Relaxed surfaces of Zn3Pt10Au3 (C2/m)

Miller indices refer to the conventional cell with roughly a = 9.6 Å, b = 5.6 Å, c = 18.4 Å, beta = 95.0°. A slab's termination, or an adsorbate's site, needn't be the most stable one. Unless it was free, the lattice is the bulk crystal's, which may come from another functional.

A (001) slab (6 Au, 20 Pt and 6 Zn atoms), relaxed in RPBE:
32
Lattice="5.6548 0 0 -2.8274 4.9174 0 0 0 30.2449" pbc="T T F"
Au 0 1.76 7.029
Au -1.412 4.223 7.032
Au 1.412 4.223 7.032
Pt 2.827 1.8 7.296
Pt 1.41 0.84 9.51
Pt 4.244 0.84 9.51
Pt 0 3.31 9.506
Zn 2.827 3.326 9.511
Zn 2.827 0.018 11.727
Pt 0 0.014 11.758
Pt -1.408 2.481 11.758
Pt 1.408 2.481 11.758
Zn 0 1.644 14.013
Pt 2.827 1.639 13.981
Pt -1.41 4.103 14.001
Pt 1.41 4.103 14.001
Pt 1.417 0.815 16.244
Pt 4.238 0.815 16.244
Zn 2.827 3.273 16.232
Pt 0 3.278 16.264
Pt 1.419 2.437 18.487
Pt 4.236 2.437 18.487
Zn 0 4.9 18.518
Pt 2.827 4.903 18.487
Zn 0 1.591 20.734
Pt 2.827 1.607 20.739
Pt -1.417 4.078 20.735
Pt 1.417 4.078 20.735
Pt 0 3.117 22.949
Au 1.415 0.695 23.213
Au 4.239 0.695 23.213
Au 2.827 3.157 23.216

A (001) slab with H added as an adsorbate (6 Au, 1 H, 20 Pt and 6 Zn atoms), relaxed in RPBE with the first 24 atoms held:
33
Lattice="5.6548 0 0 -2.8274 4.9174 0 0 0 30.2449" pbc="T T F"
Au 0 1.76 5.779
Au -1.412 4.223 5.782
Au 1.412 4.223 5.782
Pt 2.827 1.8 6.046
Pt 1.41 0.84 8.26
Pt 4.244 0.84 8.26
Pt 0 3.31 8.256
Zn 2.827 3.326 8.261
Pt 0 0.014 10.508
Zn 2.827 0.018 10.477
Pt -1.408 2.481 10.508
Pt 1.408 2.481 10.508
Pt 2.827 1.639 12.731
Zn 0 1.644 12.763
Pt -1.41 4.103 12.751
Pt 1.41 4.103 12.751
Pt 1.417 0.815 14.994
Pt 4.238 0.815 14.994
Pt 0 3.278 15.014
Zn 2.827 3.273 14.982
Pt 1.419 2.437 17.237
Pt 4.236 2.437 17.237
Pt 2.827 4.903 17.237
Zn 0 4.9 17.268
Zn 0 1.577 19.478
Pt 2.828 1.557 19.489
Pt -1.418 4.032 19.502
Pt 1.417 4.031 19.5
Pt -0.001 3.141 21.786
Au 1.411 0.702 21.957
Au 4.243 0.703 21.957
Au 2.826 3.159 21.984
H 0.02 2.892 23.34

A (001) slab with S added as an adsorbate (6 Au, 20 Pt, 1 S and 6 Zn atoms), relaxed in RPBE with the first 24 atoms held:
33
Lattice="5.6548 0 0 -2.8274 4.9174 0 0 0 30.2449" pbc="T T F"
Au 0 1.76 5.779
Au -1.412 4.223 5.782
Au 1.412 4.223 5.782
Pt 2.827 1.8 6.046
Pt 1.41 0.84 8.26
Pt 4.244 0.84 8.26
Pt 0 3.31 8.256
Zn 2.827 3.326 8.261
Pt 0 0.014 10.508
Zn 2.827 0.018 10.477
Pt -1.408 2.481 10.508
Pt 1.408 2.481 10.508
Pt 2.827 1.639 12.731
Zn 0 1.644 12.763
Pt -1.41 4.103 12.751
Pt 1.41 4.103 12.751
Pt 1.417 0.815 14.994
Pt 4.238 0.815 14.994
Pt 0 3.278 15.014
Zn 2.827 3.273 14.982
Pt 1.419 2.437 17.237
Pt 4.236 2.437 17.237
Pt 2.827 4.903 17.237
Zn 0 4.9 17.268
Zn 0.027 1.621 19.447
Pt 2.82 1.577 19.473
Pt 1.419 4.056 19.463
Pt -1.413 4.055 19.586
Au 4.411 0.804 21.76
Pt 0.118 3.255 21.792
Au 1.587 0.73 22.028
Au 3.024 3.271 22.046
S 1.337 2.551 23.612

A (001) slab with S added as an adsorbate (6 Au, 20 Pt, 1 S and 6 Zn atoms), relaxed in RPBE with the first 24 atoms held:
33
Lattice="5.6548 0 0 -2.8274 4.9174 0 0 0 30.2449" pbc="T T F"
Au 0 1.76 5.779
Au -1.412 4.223 5.782
Au 1.412 4.223 5.782
Pt 2.827 1.8 6.046
Pt 1.41 0.84 8.26
Pt 4.244 0.84 8.26
Pt 0 3.31 8.256
Zn 2.827 3.326 8.261
Pt 0 0.014 10.508
Zn 2.827 0.018 10.477
Pt -1.408 2.481 10.508
Pt 1.408 2.481 10.508
Pt 2.827 1.639 12.731
Zn 0 1.644 12.763
Pt -1.41 4.103 12.751
Pt 1.41 4.103 12.751
Pt 1.417 0.815 14.994
Pt 4.238 0.815 14.994
Pt 0 3.278 15.014
Zn 2.827 3.273 14.982
Pt 1.419 2.437 17.237
Pt 4.236 2.437 17.237
Pt 2.827 4.903 17.237
Zn 0 4.9 17.268
Zn 0 1.595 19.461
Pt 2.827 1.575 19.487
Pt -1.399 4.086 19.505
Pt 1.399 4.086 19.505
Pt 0 3.107 21.752
Au 2.827 3.081 21.913
Au 1.433 0.597 22.034
Au 4.222 0.597 22.034
S 0 1.782 23.635
